Relaxed structures from a DFT study of Al on Ga's site at the I1 stacking fault on (0001) in GaN (P63mc)

They can include metastable forms and reference structures, such as a clean host or a free molecule. Learned potentials proposed many of the starting structures, and made any amorphous part.

A guest at one site (AlGa107N108), relaxed in r2SCAN:
216
Lattice="9.551 -5.5143 0 0 11.0286 0 -1.5918 0.9191 23.3344" pbc="T T T"
Ga 4.775 -2.758 -0.002
Ga 3.183 0 -0.002
Ga 6.367 0 -0.002
Ga 4.775 2.757 -0.002
Ga 7.959 2.757 -0.002
Ga 6.367 5.514 -0.002
Ga 1.591 8.271 -0.002
N 4.775 -2.758 1.951
N 7.959 -2.757 1.951
N 0 -0.001 1.951
N 3.183 -0.001 1.951
N 6.367 0 1.952
N 1.591 2.757 1.95
N 4.775 2.757 1.951
N 7.959 2.757 1.951
N -0.001 5.514 1.951
N 3.183 5.514 1.951
N 6.367 5.514 1.952
N 1.591 8.271 1.952
Ga 6.367 -3.676 2.591
Ga 1.591 -0.919 2.592
Ga 4.775 -0.919 2.591
Ga 7.959 -0.92 2.592
Ga -0.001 1.838 2.59
Ga 3.183 1.838 2.59
Ga 6.367 1.838 2.591
Ga 1.591 4.595 2.59
Ga 4.775 4.595 2.592
Ga 7.959 4.595 2.591
Ga 0 7.352 2.591
Ga 3.183 7.352 2.591
N 6.368 -3.676 4.545
N 1.591 -0.919 4.545
N 4.774 -0.919 4.545
N 7.959 -0.92 4.545
N 0 1.838 4.543
N 3.183 1.838 4.543
N 6.366 1.838 4.545
N 1.591 4.595 4.543
N 4.774 4.595 4.545
N 7.959 4.595 4.545
N -0.001 7.351 4.545
N 3.183 7.351 4.545
Ga 4.775 -2.758 5.184
Ga 7.96 -2.758 5.186
Ga 0 0.001 5.186
Ga 3.183 0.001 5.186
Ga 6.367 0 5.184
Ga 1.591 2.757 5.182
Ga 4.774 2.756 5.186
Ga 7.959 2.757 5.184
Ga 0.001 5.513 5.186
Ga 3.182 5.513 5.186
Ga 6.367 5.514 5.184
Ga 1.591 8.271 5.184
N 4.775 -2.758 7.137
N 7.962 -2.759 7.14
N 0 0.003 7.14
N 3.183 0.003 7.14
N 6.367 -0.001 7.136
N 1.591 2.757 7.132
N 4.772 2.755 7.14
N 7.959 2.757 7.137
N 0.002 5.512 7.14
N 3.181 5.512 7.14
N 6.367 5.514 7.136
N 1.591 8.271 7.136
Ga 6.368 -3.677 7.776
Ga 1.591 -0.92 7.777
Ga 4.775 -0.919 7.776
Ga 7.959 -0.919 7.777
Ga 0.004 1.84 7.785
Ga 3.179 1.84 7.785
Ga 6.366 1.838 7.776
Ga 1.591 4.59 7.785
Ga 4.775 4.595 7.777
Ga 7.959 4.596 7.776
Ga 0 7.351 7.776
Ga 3.183 7.351 7.776
N 6.373 -3.675 9.729
N 4.771 -0.915 9.729
N 7.958 -0.919 9.728
N 6.361 1.839 9.729
N 0.039 1.861 9.744
N 3.143 1.861 9.744
N 1.591 4.549 9.744
N 4.776 4.595 9.728
N 7.963 4.599 9.729
N 0.001 7.347 9.729
N 3.182 7.346 9.729
N 1.591 10.109 9.728
Ga 4.775 -2.758 10.365
Ga 7.969 -2.759 10.365
Ga 0.004 0.009 10.365
Ga 3.179 0.009 10.365
Ga 6.367 0 10.366
Al 1.591 2.757 10.36
Ga 4.765 2.756 10.365
Ga 7.959 2.757 10.365
Ga 0.006 5.506 10.365
Ga 3.177 5.506 10.365
Ga 6.367 5.514 10.366
Ga 1.591 8.271 10.366
N 4.775 -2.758 12.319
N 7.96 -2.758 12.319
N -0.001 0.001 12.319
N 3.184 0.001 12.319
N 6.368 -0.001 12.32
N 1.591 2.757 12.264
N 4.774 2.756 12.319
N 7.959 2.757 12.319
N 0.001 5.514 12.319
N 3.182 5.514 12.319
N 6.366 5.513 12.32
N 1.591 8.272 12.32
Ga 3.183 -1.837 12.961
Ga 6.368 -1.839 12.961
Ga 1.591 0.927 12.951
Ga 4.776 0.918 12.962
Ga 7.96 0.918 12.961
Ga 0.007 3.672 12.951
Ga 3.176 3.672 12.951
Ga 6.366 3.675 12.961
Ga 1.591 6.434 12.962
Ga 4.774 6.432 12.961
Ga 7.958 6.432 12.962
Ga 0 9.191 12.961
N 7.958 -4.596 14.913
N 3.183 -1.838 14.913
N 6.367 -1.839 14.913
N 1.591 0.922 14.906
N 4.775 0.918 14.913
N 7.959 0.918 14.913
N 0.003 3.674 14.906
N 3.18 3.674 14.906
N 6.366 3.676 14.913
N 1.591 6.433 14.913
N 4.775 6.433 14.913
N 0 9.191 14.913
Ga 4.775 -2.758 15.553
Ga 7.96 -2.757 15.55
Ga 0.001 0.001 15.55
Ga 3.182 0.001 15.55
Ga 6.367 -0.001 15.553
Ga 1.591 2.757 15.553
Ga 4.773 2.757 15.55
Ga 7.959 2.757 15.553
Ga 0 5.512 15.55
Ga 3.183 5.512 15.55
Ga 6.367 5.514 15.553
Ga 1.591 8.271 15.553
N 4.775 -2.758 17.506
N 7.96 -2.757 17.504
N 0 0 17.504
N 3.182 0 17.504
N 6.367 0 17.506
N 1.591 2.757 17.505
N 4.774 2.757 17.504
N 7.959 2.757 17.506
N 0 5.513 17.504
N 3.183 5.513 17.504
N 6.367 5.514 17.506
N 1.591 8.271 17.506
Ga 7.959 -4.595 18.145
Ga 3.183 -1.838 18.145
Ga 6.367 -1.839 18.145
Ga 1.591 0.919 18.146
Ga 4.775 0.919 18.145
Ga 7.959 0.918 18.145
Ga 0 3.676 18.146
Ga 3.183 3.676 18.146
Ga 6.367 3.676 18.145
Ga 1.591 6.432 18.145
Ga 4.775 6.433 18.145
Ga 0 9.19 18.145
N 7.959 -4.596 20.098
N 3.183 -1.838 20.098
N 6.367 -1.839 20.098
N 1.591 0.919 20.099
N 4.775 0.919 20.098
N 7.959 0.919 20.098
N 0 3.676 20.099
N 3.183 3.676 20.099
N 6.367 3.676 20.098
N 1.591 6.433 20.098
N 4.775 6.433 20.098
N 0 9.19 20.098
Ga 4.775 -2.758 20.739
Ga 7.959 -2.758 20.739
Ga 0 0 20.739
Ga 3.183 0 20.739
Ga 6.367 0 20.738
Ga 1.591 2.757 20.739
Ga 4.775 2.757 20.739
Ga 7.959 2.757 20.739
Ga 0 5.514 20.739
Ga 3.183 5.514 20.739
Ga 6.367 5.514 20.738
Ga 1.591 8.271 20.738
N 4.775 -2.758 22.692
N 7.959 -2.758 22.692
N 0 0 22.692
N 3.183 0 22.692
N 6.367 0 22.692
N 1.592 2.757 22.692
N 4.775 2.757 22.692
N 7.959 2.757 22.692
N 0 5.514 22.692
N 3.183 5.514 22.692
N 6.367 5.514 22.692
N 1.591 8.271 22.692
Ga 6.367 -1.838 23.332
Ga -1.592 0.919 23.332
Ga 0 3.676 23.332
Ga -1.592 6.433 23.332
Ga 1.592 6.433 23.332

A guest at one site (AlGa107N108), relaxed in r2SCAN:
216
Lattice="9.551 -5.5143 0 0 11.0286 0 -1.5918 0.9191 23.3344" pbc="T T T"
N 4.776 -2.757 1.949
N 7.959 -2.757 1.949
N 0 0 1.949
N 3.184 0 1.949
N 6.368 0 1.949
N 1.592 2.757 1.949
N 4.776 2.757 1.949
N 7.959 2.757 1.949
N 0 5.514 1.949
N 3.184 5.514 1.949
N 6.368 5.514 1.949
N 1.592 8.271 1.949
Ga 6.368 -3.676 2.59
Ga 1.592 -0.919 2.589
Ga 4.776 -0.919 2.589
Ga 7.959 -0.919 2.59
Ga 0 1.838 2.589
Ga 3.184 1.838 2.589
Ga 6.368 1.838 2.59
Ga 1.592 4.595 2.589
Ga 4.776 4.595 2.59
Ga 7.959 4.595 2.589
Ga 0 7.352 2.59
Ga 3.184 7.352 2.59
N 6.367 -3.676 4.543
N 1.592 -0.919 4.542
N 4.776 -0.919 4.542
N 7.959 -0.919 4.543
N 0 1.838 4.542
N 3.184 1.838 4.542
N 6.368 1.838 4.543
N 1.592 4.595 4.542
N 4.776 4.595 4.543
N 7.96 4.595 4.542
N 0 7.352 4.543
N 3.184 7.352 4.543
Ga 4.776 -2.757 5.183
Ga 7.959 -2.757 5.183
Ga 0 0 5.183
Ga 3.184 0 5.183
Ga 6.367 0 5.183
Ga 1.592 2.757 5.183
Ga 4.776 2.757 5.183
Ga 7.96 2.757 5.183
Ga 0.001 5.514 5.183
Ga 3.184 5.514 5.183
Ga 6.368 5.514 5.183
Ga 1.592 8.271 5.183
N 4.775 -2.756 7.137
N 7.96 -2.757 7.136
N 0.001 0 7.136
N 3.183 0 7.135
N 6.366 0 7.136
N 1.592 2.756 7.135
N 4.776 2.757 7.136
N 7.96 2.758 7.137
N 0.001 5.513 7.136
N 3.183 5.513 7.136
N 6.369 5.514 7.136
N 1.592 8.271 7.136
Ga 6.367 -3.676 7.775
Ga 1.592 -0.919 7.777
Ga 4.773 -0.918 7.779
Ga 7.959 -0.919 7.775
Ga 0 1.838 7.777
Ga 3.184 1.838 7.777
Ga 6.368 1.838 7.775
Ga 1.592 4.592 7.778
Ga 4.776 4.595 7.775
Ga 7.962 4.596 7.779
Ga 0 7.352 7.775
Ga 3.184 7.352 7.775
N 6.366 -3.675 9.728
N 1.592 -0.92 9.729
N 4.77 -0.916 9.734
N 7.957 -0.919 9.728
N 0 1.838 9.729
N 3.184 1.838 9.729
N 6.369 1.839 9.728
N 1.592 4.589 9.734
N 4.778 4.596 9.728
N 7.965 4.598 9.734
N 0.001 7.35 9.728
N 3.183 7.35 9.728
Ga 4.774 -2.757 10.367
Ga 7.958 -2.757 10.365
Ga 0.005 0.003 10.377
Ga 3.179 0.003 10.377
Ga 6.366 0.001 10.367
Ga 1.592 2.751 10.377
Ga 4.777 2.758 10.365
Ga 7.962 2.758 10.367
Ga 0 5.512 10.366
Ga 3.184 5.512 10.367
Ga 6.369 5.516 10.367
Ga 1.592 8.27 10.365
N 4.771 -2.753 12.321
N 7.958 -2.757 12.319
N 0.042 0.024 12.338
N 3.142 0.024 12.338
N 6.362 0.002 12.321
N 1.592 2.709 12.338
N 4.777 2.758 12.319
N 7.965 2.761 12.321
N 0.001 5.508 12.321
N 3.183 5.508 12.321
N 6.374 5.517 12.321
N 1.592 8.27 12.319
Ga 7.97 -4.595 12.961
Ga 3.178 -1.829 12.961
Ga 6.366 -1.838 12.962
Al 1.592 0.919 12.965
Ga 4.765 0.919 12.961
Ga 7.959 0.919 12.962
Ga 0.005 3.667 12.961
Ga 3.178 3.667 12.961
Ga 6.369 3.677 12.962
Ga 1.592 6.432 12.962
Ga 4.776 6.433 12.962
Ga 0.005 9.199 12.961
N 7.96 -4.595 14.914
N 3.183 -1.838 14.914
N 6.367 -1.838 14.914
N 1.592 0.919 14.865
N 4.775 0.919 14.914
N 7.959 0.919 14.914
N 0 3.675 14.914
N 3.184 3.675 14.914
N 6.368 3.676 14.914
N 1.592 6.433 14.914
N 4.776 6.433 14.914
N 0.001 9.191 14.914
Ga 0.007 0.004 15.545
Ga 3.177 0.004 15.545
Ga 1.592 2.749 15.545
Ga 4.775 -2.757 15.552
Ga 7.959 -2.757 15.552
Ga 6.366 0 15.552
Ga 4.776 2.757 15.553
Ga 7.96 2.758 15.552
Ga 0 5.513 15.552
Ga 3.184 5.513 15.552
Ga 6.369 5.515 15.552
Ga 1.592 8.271 15.553
N 4.775 -2.757 17.505
N 7.959 -2.757 17.505
N 0.003 0.001 17.499
N 3.181 0.001 17.499
N 6.367 0 17.505
N 1.592 2.754 17.499
N 4.776 2.757 17.505
N 7.96 2.757 17.505
N 0 5.514 17.505
N 3.184 5.514 17.505
N 6.368 5.514 17.505
N 1.592 8.271 17.505
Ga 7.961 -4.596 18.143
Ga 3.183 -1.837 18.143
Ga 6.367 -1.838 18.145
Ga 1.592 0.919 18.145
Ga 4.774 0.919 18.143
Ga 7.959 0.919 18.145
Ga 0.001 3.675 18.142
Ga 3.183 3.675 18.143
Ga 6.368 3.676 18.145
Ga 1.592 6.433 18.145
Ga 4.776 6.433 18.145
Ga 0.001 9.192 18.143
N 7.96 -4.596 20.096
N 3.184 -1.838 20.096
N 6.368 -1.838 20.098
N 1.592 0.919 20.098
N 4.775 0.919 20.096
N 7.959 0.919 20.098
N 0.001 3.676 20.096
N 3.183 3.676 20.096
N 6.367 3.676 20.098
N 1.592 6.433 20.098
N 4.776 6.433 20.098
N 0 9.191 20.096
Ga 4.775 -2.757 20.737
Ga 7.96 -2.758 20.737
Ga 0 0 20.738
Ga 3.184 0 20.738
Ga 6.367 0 20.737
Ga 1.592 2.757 20.738
Ga 4.775 2.757 20.737
Ga 7.96 2.757 20.737
Ga 0 5.514 20.737
Ga 3.184 5.514 20.737
Ga 6.368 5.514 20.737
Ga 1.592 8.272 20.737
N 4.775 -2.757 22.69
N 7.959 -2.757 22.69
N 0 0 22.691
N 3.184 0 22.691
N 6.367 0 22.69
N 1.592 2.757 22.691
N 4.776 2.757 22.69
N 7.96 2.757 22.69
N 0 5.514 22.69
N 3.184 5.514 22.69
N 6.368 5.514 22.69
N 1.592 8.271 22.69
Ga 3.184 -1.838 23.331
Ga 6.367 -1.838 23.33
Ga -1.592 0.919 23.331
Ga 1.592 0.919 23.331
Ga 4.776 0.919 23.331
Ga 0 3.676 23.33
Ga 3.184 3.676 23.331
Ga 6.368 3.676 23.33
Ga -1.592 6.433 23.33
Ga 1.592 6.433 23.33
Ga 4.776 6.433 23.33
Ga 0 9.19 23.331

A guest at one site (AlGa107N108), relaxed in r2SCAN:
216
Lattice="9.551 -5.5143 0 0 11.0286 0 -1.5918 0.9191 23.3344" pbc="T T T"
Ga 4.776 -2.757 -0.002
Ga 7.96 -2.757 -0.002
Ga 0 0 -0.001
Ga 6.367 0 -0.001
Ga 7.959 2.757 -0.002
Ga 0 5.514 -0.002
Ga 3.184 5.514 -0.001
Ga 6.367 5.514 -0.002
Ga 1.592 8.272 -0.002
N 3.184 0 1.95
N 1.592 2.757 1.95
N 4.775 2.757 1.95
N 4.776 -2.756 1.952
N 7.96 -2.758 1.952
N 0.001 0 1.952
N 6.367 0 1.952
N 7.959 2.757 1.952
N 0.001 5.514 1.952
N 3.184 5.514 1.952
N 6.367 5.514 1.952
N 1.592 8.272 1.952
Ga 6.367 -3.676 2.591
Ga 1.593 -0.918 2.593
Ga 4.774 -0.918 2.593
Ga 7.959 -0.919 2.59
Ga 0.002 1.839 2.593
Ga 3.184 1.838 2.59
Ga 6.366 1.839 2.593
Ga 1.592 4.594 2.593
Ga 4.775 4.594 2.593
Ga 7.959 4.595 2.59
Ga 0 7.352 2.591
Ga 3.184 7.352 2.59
N 6.367 -3.676 4.544
N 1.594 -0.917 4.547
N 4.773 -0.917 4.547
N 7.959 -0.919 4.543
N 0.003 1.839 4.547
N 3.184 1.838 4.54
N 6.365 1.839 4.547
N 1.592 4.592 4.547
N 4.775 4.592 4.547
N 7.959 4.595 4.543
N 0 7.352 4.544
N 3.184 7.352 4.543
Ga 4.775 -2.756 5.183
Ga 7.96 -2.757 5.183
Ga 0 0 5.183
Ga 3.184 0.005 5.192
Ga 6.368 0 5.183
Ga 1.596 2.755 5.192
Ga 4.771 2.755 5.192
Ga 7.958 2.757 5.183
Ga 0.001 5.513 5.183
Ga 3.184 5.515 5.183
Ga 6.367 5.513 5.183
Ga 1.592 8.272 5.183
N 4.774 -2.751 7.135
N 7.965 -2.759 7.135
N 6.368 -0.001 7.134
N 7.954 2.755 7.135
N 0.004 5.51 7.135
N 3.184 5.516 7.134
N 6.363 5.51 7.135
N 1.593 8.277 7.135
N -0.001 11.028 7.134
N 3.184 0.046 7.151
N 1.632 2.734 7.151
N 4.736 2.734 7.151
Ga 6.367 -3.676 7.774
Ga 1.597 -0.911 7.773
Ga 4.77 -0.911 7.773
Ga 7.96 -0.919 7.775
Ga 0.01 1.838 7.773
Al 3.184 1.838 7.769
Ga 6.357 1.838 7.773
Ga 1.597 4.587 7.773
Ga 4.771 4.587 7.773
Ga 7.958 4.595 7.775
Ga 0 7.352 7.774
Ga 3.184 7.353 7.775
N 6.367 -3.676 9.726
N 1.592 -0.918 9.726
N 4.776 -0.918 9.726
N 7.96 -0.919 9.727
N 0.001 1.838 9.726
N 3.184 1.838 9.672
N 6.367 1.838 9.726
N 1.593 4.595 9.726
N 4.775 4.595 9.726
N 7.959 4.595 9.727
N 0 7.352 9.726
N 3.184 7.353 9.727
Ga 4.776 -2.756 10.363
Ga 7.96 -2.758 10.363
Ga -0.001 0 10.364
Ga 3.184 0.008 10.354
Ga 6.368 0 10.364
Ga 1.599 2.753 10.353
Ga 4.768 2.753 10.354
Ga 7.958 2.756 10.363
Ga 0.001 5.514 10.363
Ga 3.184 5.515 10.364
Ga 6.366 5.514 10.363
Ga 1.592 8.273 10.363
N 4.776 -2.756 12.318
N 7.96 -2.758 12.318
N 0 0 12.318
N 3.184 0.003 12.31
N 6.368 0 12.318
N 1.595 2.755 12.31
N 4.773 2.755 12.31
N 7.959 2.756 12.318
N 0.001 5.514 12.318
N 3.184 5.515 12.318
N 6.367 5.514 12.318
N 1.592 8.272 12.318
Ga 7.959 -4.596 12.96
Ga 3.184 -1.835 12.957
Ga 6.368 -1.838 12.96
Ga 1.592 0.919 12.958
Ga 4.775 0.919 12.958
Ga 7.96 0.918 12.96
Ga 0.002 3.675 12.957
Ga 3.184 3.676 12.958
Ga 6.365 3.675 12.957
Ga 1.592 6.434 12.96
Ga 4.775 6.434 12.96
Ga -0.001 9.19 12.96
N 7.959 -4.596 14.913
N 3.184 -1.837 14.911
N 6.368 -1.838 14.913
N 1.592 0.919 14.911
N 4.775 0.919 14.911
N 7.959 0.919 14.913
N 0.001 3.676 14.911
N 3.184 3.676 14.911
N 6.366 3.676 14.911
N 1.592 6.434 14.913
N 4.775 6.434 14.913
N 0 9.19 14.913
Ga 4.775 -2.757 15.552
Ga 7.96 -2.757 15.552
Ga 0 0 15.552
Ga 3.184 0 15.552
Ga 6.367 0 15.552
Ga 1.592 2.757 15.552
Ga 4.775 2.757 15.552
Ga 7.959 2.757 15.552
Ga 0 5.514 15.552
Ga 3.184 5.514 15.552
Ga 6.367 5.514 15.552
Ga 1.592 8.272 15.552
N 4.775 -2.757 17.505
N 7.959 -2.757 17.505
N 0 0 17.505
N 3.184 0 17.505
N 6.367 0 17.505
N 1.592 2.757 17.505
N 4.776 2.757 17.505
N 7.959 2.757 17.505
N 0 5.514 17.505
N 3.184 5.514 17.505
N 6.367 5.514 17.505
N 1.592 8.272 17.505
Ga 7.959 -4.595 18.145
Ga 3.184 -1.838 18.146
Ga 6.367 -1.838 18.145
Ga 1.592 0.919 18.146
Ga 4.776 0.919 18.146
Ga 7.959 0.919 18.145
Ga 0 3.676 18.146
Ga 3.184 3.676 18.146
Ga 6.367 3.676 18.146
Ga 1.592 6.433 18.145
Ga 4.776 6.433 18.145
Ga 0 9.19 18.145
N 7.959 -4.595 20.098
N 3.184 -1.838 20.099
N 6.367 -1.838 20.099
N 1.592 0.919 20.099
N 4.776 0.919 20.099
N 7.959 0.919 20.099
N 0 3.676 20.099
N 3.184 3.676 20.099
N 6.367 3.676 20.099
N 1.592 6.433 20.099
N 4.776 6.433 20.099
N 0 9.19 20.099
Ga 4.776 -2.757 20.739
Ga 7.959 -2.757 20.739
Ga 0 0 20.739
Ga 3.184 0 20.739
Ga 6.367 0 20.739
Ga 1.592 2.757 20.739
Ga 4.776 2.757 20.739
Ga 7.959 2.757 20.739
Ga 0 5.514 20.739
Ga 3.184 5.514 20.739
Ga 6.367 5.514 20.739
Ga 1.592 8.271 20.739
N 4.776 -2.757 22.693
N 7.959 -2.757 22.692
N 0 0 22.692
N 3.184 0 22.692
N 6.367 0 22.693
N 1.592 2.757 22.692
N 4.776 2.757 22.692
N 7.959 2.757 22.693
N 0 5.514 22.692
N 3.184 5.514 22.692
N 6.367 5.514 22.693
N 1.592 8.271 22.693
Ga 1.592 0.919 23.332
Ga 0 3.676 23.332
Ga 3.184 3.676 23.332

A guest at one site (AlGa107N108), relaxed in r2SCAN:
216
Lattice="9.551 -5.5143 0 0 11.0286 0 -1.5918 0.9191 23.3344" pbc="T T T"
N 4.776 -2.757 1.948
N 7.96 -2.758 1.948
N 0.001 0 1.948
N 3.184 0 1.949
N 6.368 0 1.948
N 1.592 2.757 1.949
N 4.776 2.757 1.949
N 7.96 2.757 1.948
N 0.001 5.514 1.948
N 3.184 5.514 1.948
N 6.368 5.514 1.948
N 1.592 8.271 1.948
Ga 6.368 -3.676 2.588
Ga 1.592 -0.919 2.589
Ga 4.776 -0.919 2.589
Ga 7.96 -0.919 2.588
Ga 0.001 1.838 2.589
Ga 3.184 1.838 2.589
Ga 6.368 1.838 2.589
Ga 1.592 4.595 2.589
Ga 4.776 4.595 2.589
Ga 7.96 4.595 2.588
Ga 0.001 7.352 2.588
Ga 3.184 7.352 2.588
N 6.368 -3.676 4.542
N 1.592 -0.919 4.542
N 4.776 -0.919 4.542
N 7.96 -0.919 4.542
N 0.001 1.838 4.542
N 3.184 1.838 4.542
N 6.368 1.838 4.542
N 1.592 4.595 4.542
N 4.776 4.595 4.542
N 7.96 4.595 4.542
N 0.001 7.352 4.542
N 3.184 7.352 4.542
Ga 4.776 -2.757 5.182
Ga 7.96 -2.757 5.182
Ga 0.001 0 5.182
Ga 3.184 0 5.182
Ga 6.368 0 5.183
Ga 1.592 2.757 5.182
Ga 4.776 2.757 5.182
Ga 7.96 2.757 5.182
Ga 0 5.514 5.182
Ga 3.184 5.514 5.182
Ga 6.368 5.514 5.182
Ga 1.592 8.271 5.182
N 4.776 -2.757 7.136
N 7.96 -2.757 7.135
N 0.001 0 7.135
N 3.184 0 7.135
N 6.368 0 7.136
N 1.592 2.757 7.135
N 4.776 2.757 7.135
N 7.96 2.757 7.136
N 0 5.514 7.135
N 3.184 5.514 7.135
N 6.368 5.514 7.136
N 1.592 8.271 7.136
Ga 6.368 -3.676 7.776
Ga 1.592 -0.919 7.776
Ga 4.776 -0.919 7.776
Ga 7.96 -0.919 7.776
Ga 0 1.838 7.775
Ga 3.184 1.838 7.776
Ga 6.368 1.838 7.776
Ga 1.592 4.595 7.775
Ga 4.776 4.595 7.776
Ga 7.96 4.595 7.776
Ga 0 7.352 7.776
Ga 3.184 7.352 7.776
N 6.369 -3.676 9.73
N 1.592 -0.919 9.729
N 4.775 -0.919 9.73
N 7.96 -0.919 9.729
N 0 1.838 9.728
N 3.184 1.838 9.729
N 6.367 1.839 9.73
N 1.592 4.595 9.728
N 4.776 4.595 9.729
N 7.961 4.595 9.73
N 0 7.351 9.73
N 3.184 7.351 9.73
Ga 4.776 -2.757 10.368
Ga 7.961 -2.757 10.369
Ga 0.002 0.001 10.369
Ga 3.183 0.001 10.369
Ga 6.367 0 10.367
Ga 1.592 2.757 10.366
Ga 4.775 2.758 10.369
Ga 7.96 2.757 10.368
Ga 0.001 5.512 10.369
Ga 3.184 5.513 10.369
Ga 6.368 5.514 10.367
Ga 1.592 8.271 10.367
N 4.776 -2.757 12.323
N 7.962 -2.756 12.325
N 0.003 0.001 12.325
N 3.182 0.002 12.325
N 6.368 0 12.321
N 1.592 2.757 12.318
N 4.773 2.758 12.325
N 7.96 2.757 12.323
N 0.001 5.511 12.325
N 3.184 5.511 12.325
N 6.368 5.514 12.321
N 1.592 8.271 12.321
Ga 7.959 -4.596 12.964
Ga 3.184 -1.838 12.964
Ga 6.369 -1.839 12.964
Ga 1.592 0.924 12.973
Ga 4.776 0.918 12.964
Ga 7.96 0.918 12.964
Ga 0.005 3.673 12.973
Ga 3.18 3.673 12.973
Ga 6.367 3.676 12.964
Ga 1.592 6.433 12.964
Ga 4.775 6.432 12.964
Ga 0.001 9.191 12.964
N 3.183 -1.833 14.916
N 6.373 -1.84 14.916
N 4.777 0.918 14.915
N 7.964 0.915 14.916
N 1.592 0.964 14.932
N 0.04 3.653 14.932
N 3.144 3.653 14.932
N 6.362 3.674 14.916
N 1.592 6.434 14.915
N 4.771 6.429 14.916
N 7.958 6.432 14.915
N 0.001 9.196 14.916
Al 1.592 2.757 15.55
Ga 4.776 -2.757 15.554
Ga 7.97 -2.757 15.554
Ga 0.005 0.008 15.554
Ga 3.179 0.008 15.554
Ga 6.368 -0.001 15.555
Ga 4.766 2.757 15.554
Ga 7.959 2.757 15.554
Ga 0.005 5.505 15.554
Ga 3.179 5.505 15.554
Ga 6.367 5.513 15.555
Ga 1.592 8.272 15.555
N 4.776 -2.758 17.506
N 7.96 -2.758 17.506
N 0 0 17.506
N 3.184 0 17.506
N 6.368 -0.001 17.507
N 1.592 2.757 17.453
N 4.775 2.757 17.506
N 7.96 2.757 17.506
N 0.001 5.513 17.506
N 3.184 5.513 17.506
N 6.367 5.514 17.507
N 1.592 8.272 17.507
Ga 7.959 -4.596 18.145
Ga 3.184 -1.837 18.145
Ga 6.369 -1.839 18.145
Ga 1.592 0.927 18.136
Ga 4.776 0.918 18.145
Ga 7.961 0.918 18.145
Ga 0.008 3.672 18.136
Ga 3.177 3.672 18.136
Ga 6.367 3.675 18.145
Ga 1.592 6.434 18.145
Ga 4.775 6.432 18.145
Ga 0 9.191 18.145
N 7.959 -4.596 20.098
N 3.184 -1.838 20.098
N 6.368 -1.839 20.098
N 1.592 0.922 20.091
N 4.776 0.919 20.098
N 7.96 0.918 20.098
N 0.003 3.674 20.091
N 3.181 3.674 20.091
N 6.367 3.676 20.098
N 1.592 6.433 20.098
N 4.776 6.433 20.098
N 0.001 9.191 20.098
Ga 4.776 -2.758 20.737
Ga 7.961 -2.757 20.735
Ga 0.002 0.001 20.735
Ga 3.183 0.001 20.735
Ga 6.368 0 20.737
Ga 1.592 2.757 20.737
Ga 4.774 2.757 20.735
Ga 7.96 2.757 20.737
Ga 0.001 5.512 20.735
Ga 3.184 5.512 20.735
Ga 6.368 5.514 20.737
Ga 1.592 8.271 20.737
N 4.776 -2.757 22.69
N 7.96 -2.757 22.689
N 0.001 0 22.689
N 3.183 0 22.689
N 6.368 0 22.69
N 1.592 2.757 22.69
N 4.775 2.757 22.689
N 7.96 2.757 22.69
N 0.001 5.513 22.689
N 3.184 5.513 22.689
N 6.368 5.514 22.69
N 1.592 8.271 22.69
Ga 3.184 -1.838 23.33
Ga 6.368 -1.839 23.33
Ga -1.591 0.919 23.329
Ga 1.592 0.919 23.33
Ga 4.776 0.919 23.329
Ga 0.001 3.676 23.33
Ga 3.184 3.676 23.33
Ga 6.368 3.676 23.33
Ga -1.591 6.433 23.33
Ga 1.592 6.433 23.329
Ga 4.776 6.433 23.329
Ga 0.001 9.191 23.33
